Relaxed surfaces of WO3NH3 (Pc)

Miller indices refer to the conventional cell with roughly a = 6.1 Å, b = 5.2 Å, c = 5.2 Å, beta = 115.5°. A slab's termination, or an adsorbate's site, needn't be the most stable one. Unless it was free, the lattice is the bulk crystal's, which may come from another functional.

A (010) slab (12 H, 4 N, 12 O and 4 W atoms), relaxed in r2SCAN+rVV10:
32
Lattice="5.2898 0 0 -2.6343 5.4189 0 0 0 24.7957" pbc="T T F"
O 0.393 0.066 6.859
H 0.408 2.432 7.973
H 4.071 2.217 8.112
N -0.318 1.974 8.526
O 2.35 3.473 8.507
W -2.483 5.171 8.524
O -0.904 5.326 9.381
H -0.299 2.402 9.454
H 2.383 2.368 10.005
O 4.191 0.019 10.081
N 2.524 2.027 10.964
W 0.114 5.181 11.143
O -0.079 3.444 11.167
H 3.366 2.5 11.294
H 1.742 2.397 11.497
O 0.999 0.054 12.085
O 3.644 0.054 12.711
H -0.903 2.397 13.299
H 0.721 2.5 13.502
O 2.566 3.444 13.628
W 2.759 5.181 13.653
N -0.121 2.027 13.832
O 1.546 0.019 14.715
H -0.262 2.368 14.791
H 2.346 2.402 15.342
O 1.74 5.326 15.414
N 2.327 1.974 16.269
O -0.295 3.473 16.288
W 0.162 5.171 16.272
H 1.426 2.217 16.683
H 3.052 2.432 16.822
O 3.038 0.066 17.936

A (010) slab (12 H, 4 N, 12 O and 4 W atoms), relaxed in r2SCAN+rVV10:
32
Lattice="5.2898 0 0 -2.6343 5.4189 0 0 0 25.1559" pbc="T T F"
H 1.99 2.456 7.32
O 0.576 4.894 7.459
H 0.733 1.874 8.24
N 1.746 2.076 8.231
O 4.316 1.747 8.543
W 3.149 0.487 8.832
H 1.894 2.847 8.883
O -1.158 5.334 9.8
O 1.461 5.031 10.18
O 3.011 2.983 10.912
H -0.503 2.015 11.095
H 1.124 2.082 11.206
W -2.182 4.715 11.199
N 0.301 1.599 11.568
O -0.788 4.753 12.403
H 0.233 1.871 12.549
H 2.878 1.871 12.607
O 1.857 4.753 12.753
N 2.946 1.599 13.588
H 3.769 2.082 13.949
W 0.463 4.715 13.957
H 2.142 2.015 14.061
O 0.366 2.983 14.244
O -1.184 5.031 14.976
O 1.487 5.334 15.356
W 0.504 0.487 16.323
H -0.751 2.847 16.272
O 1.671 1.747 16.613
H 3.378 1.874 16.915
N -0.899 2.076 16.925
O -2.069 4.894 17.697
H -0.655 2.456 17.836

A (10-2) slab (24 H, 8 N, 24 O and 8 W atoms), relaxed in r2SCAN+rVV10 with the first 24 atoms held:
64
Lattice="5.2604 0 0 0 10.8379 0 0 0 24.9179" pbc="T T F"
O 4.224 1.985 11.113
H 2.578 3.134 11.117
N 1.593 3.4 11.142
O 1.036 7.404 11.113
H 2.683 8.553 11.117
N 3.667 8.819 11.142
W 4.008 0.26 11.274
W 1.253 5.678 11.274
H 1.179 2.914 11.939
H 4.081 8.333 11.939
O 5.028 5.243 12.258
O 0.233 10.662 12.258
O 2.824 0.191 12.66
O 2.436 5.61 12.66
H 4.101 3.002 12.953
H 1.159 8.421 12.953
O 1.036 1.98 13.758
H 2.683 3.129 13.762
N 3.667 3.395 13.787
O 4.224 7.399 13.758
H 2.578 8.548 13.762
N 1.593 8.814 13.787
W 1.253 0.254 13.919
W 4.008 5.673 13.919
O 1.507 0.158 7.096
O 3.753 5.577 7.096
H 4.197 3.163 7.804
H 1.063 8.582 7.804
H 2.687 3.266 8.419
H 2.573 8.685 8.419
N 3.667 3.466 8.615
N 1.593 8.885 8.615
W 1.195 0.376 8.768
O 0.93 2.107 8.839
W 4.065 5.795 8.768
O 4.33 7.526 8.839
H 3.97 2.878 9.387
H 1.291 8.297 9.387
O 0.373 5.212 9.603
O 4.887 10.631 9.603
O 2.483 0.239 10.103
O 2.778 5.658 10.103
H 1.167 3.005 10.289
H 4.094 8.424 10.289
H 4.078 2.915 14.592
H 1.182 8.334 14.592
O 0.183 5.092 14.974
O 5.077 10.511 14.974
H 1.393 2.886 15.532
H 3.867 8.305 15.532
O 2.204 0.259 15.575
O 3.056 5.678 15.575
O 4.294 1.98 16.198
O 0.967 7.399 16.198
W 3.917 0.278 16.325
W 1.344 5.697 16.325
N 1.673 3.373 16.381
N 3.587 8.791 16.381
H 2.631 3.099 16.598
H 2.63 8.518 16.598
H 1.075 3.013 17.119
H 4.186 8.432 17.119
O 1.128 5.409 17.997
O 4.133 10.828 17.997

A (011) slab (36 H, 12 N, 36 O and 12 W atoms), relaxed in r2SCAN+rVV10 with the first 36 atoms held:
96
Lattice="7.4602 0 0 -3.7358 11.4569 0 0 0 25.1873" pbc="T T F"
O 4.343 2.308 10.76
O 2.475 8.037 10.76
O 1.198 1.966 10.898
O -0.67 7.694 10.898
O 0.704 4.535 11.735
O -1.164 10.264 11.735
O 4.827 4.663 12.109
O 2.96 10.392 12.109
O 6.455 2.464 12.351
O 4.587 8.192 12.351
H 3.732 0.273 12.468
W 0.74 2.991 12.55
H 1.864 6.001 12.468
W -1.128 8.719 12.55
W 4.558 3.019 12.633
W 2.69 8.748 12.633
H 1.355 0.22 12.713
H -0.513 5.949 12.713
O 2.741 3.002 12.785
O 0.873 8.731 12.785
H 5.306 0.292 12.922
H 3.438 6.02 12.922
N 4.408 0.756 13.059
N 2.541 6.485 13.059
N 1.07 0.884 13.432
N -0.797 6.612 13.432
H 0.213 0.513 13.843
H -1.655 6.241 13.843
H 4.135 0.575 14.026
H 2.267 6.304 14.026
H 1.783 0.853 14.162
H -0.085 6.582 14.162
O 0.592 3.518 14.289
O -1.276 9.246 14.289
O 4.907 3.175 14.427
O 3.039 8.904 14.427
H 1.149 0.287 6.892
H -0.719 6.015 6.892
H 6.97 0.643 7.128
H 5.102 6.372 7.128
O 5.06 1.05 7.324
O 3.192 6.779 7.324
N 0.412 0.418 7.578
N -1.456 6.146 7.578
H -1.639 5.227 8.01
H -3.506 10.955 8.01
O 4.666 3.537 8.35
O 2.798 9.266 8.35
O 0.796 3.534 8.45
O -1.072 9.262 8.45
O 2.65 1.495 8.695
O 0.782 7.223 8.695
W 4.558 1.852 8.789
W 2.69 7.58 8.789
W 0.838 1.956 9.082
H 3.196 4.789 9.051
W -1.03 7.684 9.082
H 1.329 10.517 9.051
O 6.521 1.686 9.374
O 4.653 7.415 9.374
N 2.812 5.445 9.732
N 0.944 11.174 9.732
H 1.909 5.09 10.028
H 0.041 10.818 10.028
H 3.447 5.413 10.525
H 1.579 11.141 10.525
O 5.054 5.574 15.751
O 3.186 11.302 15.751
O 2.81 0.109 15.871
O 2.784 3.688 15.857
O 0.942 5.837 15.871
O 0.916 9.416 15.857
W 1.025 4.127 15.957
W -0.843 9.855 15.957
W 4.877 3.912 16.23
W 3.009 9.641 16.23
H 5.744 1.157 16.31
H 3.876 6.885 16.31
H 4.121 1.192 16.542
H 2.253 6.92 16.542
O -0.672 3.627 16.633
O -2.54 9.355 16.633
N 4.989 1.67 16.775
N 3.121 7.399 16.775
H 5.14 1.584 17.773
H 3.272 7.313 17.773
O 4.267 4.055 17.89
O 2.399 9.784 17.89
N 1.523 3.92 18.134
N -0.345 9.649 18.134
H 2.56 4.013 18.236
H 0.692 9.742 18.236
H 1.242 3 18.459
H -0.625 8.729 18.459
H 1.03 4.592 18.711
H -0.838 10.321 18.711

A (11-1) slab (18 H, 6 N, 18 O and 6 W atoms), relaxed in r2SCAN+rVV10 with the first 18 atoms held:
48
Lattice="6.0346 0 0 -2.3278 7.0877 0 0 0 25.2147" pbc="T T F"
O -0.516 5.04 10.794
O 0.494 0.829 10.895
H 3.207 1.077 10.989
H 1.803 5.967 11.149
H 2.967 2.655 11.359
N 2.979 1.714 11.752
N 1.815 5.671 12.125
O 0.648 3.103 12.245
H 2.602 5.027 12.22
H 3.766 1.685 12.403
W -0.175 4.669 12.726
H 2.043 6.495 12.681
W 0.989 1.218 12.809
O -0.67 6.613 12.918
O 4.238 4.099 13.034
O 5.402 0.969 13.408
O 1.812 1.856 14.319
O 0.494 4.733 14.421
H 5.525 0.862 6.48
H 0.806 1.764 6.82
H -0.688 2.479 7.01
N -0.154 1.582 7.099
O 4.621 4.042 7.401
H 0.939 5.005 7.372
N 0.859 5.172 8.368
H 1.102 6.141 8.557
O -1.679 6.547 8.624
H 1.57 4.608 8.844
W -1.309 4.673 9.064
W -0.244 1.034 9.273
O 4.14 0.557 9.383
O -0.304 2.834 9.363
O 3.192 4.165 9.722
H 3.276 4.964 14.565
H 3.031 6.542 14.946
N 3.023 5.598 15.326
O 0.445 6.961 15.853
H 3.775 5.529 16.011
W 2.018 1.515 16.146
W 1.034 5.055 16.396
O 2.027 3.371 16.477
O 0.515 1.09 16.816
O -0.485 4.421 16.94
H 4.393 2.113 17.309
N 3.586 1.596 17.67
O 1.689 5.846 17.802
H 3.899 0.64 17.912
H 3.289 2.099 18.502

A (110) slab (18 H, 6 N, 18 O and 6 W atoms), relaxed in r2SCAN+rVV10 with the first 20 atoms held:
48
Lattice="5.2898 0 0 -2.6343 7.5523 0 0 0 27.8919" pbc="T T F"
H 1.838 1.145 12.045
N 2.672 0.559 12.081
H 3.469 1.196 12.122
W 2.81 4.795 12.227
O 0 1.962 12.667
H 2.646 0.064 12.973
H 2.657 7.544 13.048
O 1.149 4.396 13.261
O 3.794 4.072 13.594
N 2.682 6.667 13.57
W 0.165 3.05 14.024
H 1.849 6.648 14.156
H -1.81 6.726 14.204
O 1.55 2.272 14.919
O 0.011 7.294 14.955
O 4.195 2.002 15.197
H -0.796 5.033 15.819
N 0.037 4.448 15.856
H 0.835 5.084 15.896
W 2.81 1.131 16.001
O 0.369 0.459 6.956
H 2.582 2.442 8.211
O 4.386 2.504 8.28
H 1.299 3.499 8.282
W 0.114 1.114 8.498
N 1.672 2.626 8.654
O 0.015 5.34 9.036
O 4.045 0.11 9.38
H 1.92 2.818 9.632
O 1.37 0.174 9.737
W 0.133 6.583 10.191
O 2.682 3.355 11.279
O 1.595 5.885 11.276
O -1.026 5.642 11.53
H 0.013 3.953 16.743
O 2.827 5.598 16.954
O 1.186 0.769 17.153
H 2.842 3.796 17.23
O 3.658 0.239 17.522
N 2.843 2.836 17.589
W 2.695 7.105 17.818
H 2.007 2.724 18.154
H 3.644 2.734 18.22
O -2.328 6.852 19.508
N -0.22 2.422 19.838
H 0.217 1.528 20.053
H 0.431 3.151 20.11
H 4.292 2.503 20.486
